Relaxed crystal structures

AcN (P63mc), relaxed in r2SCAN+rVV10:
{"group": "P6_3mc", "cell": {"a": 4.29, "c": 6.187}, "sites": [["Ac", "2b", "1/3", "2/3", 0], ["N", "2b", "1/3", "2/3", 0.4116]]}

LaN (P63mc), relaxed in r2SCAN+rVV10:
{"group": "P6_3mc", "cell": {"a": 4.166, "c": 5.76}, "sites": [["La", "2b", "1/3", "2/3", 0], ["N", "2b", "1/3", "2/3", 0.428]]}

LiI (P63mc), relaxed in r2SCAN:
{"group": "P6_3mc", "cell": {"a": 4.545, "c": 7.376}, "sites": [["Li", "2b", "1/3", "2/3", 0], ["I", "2b", "1/3", "2/3", 0.377]]}
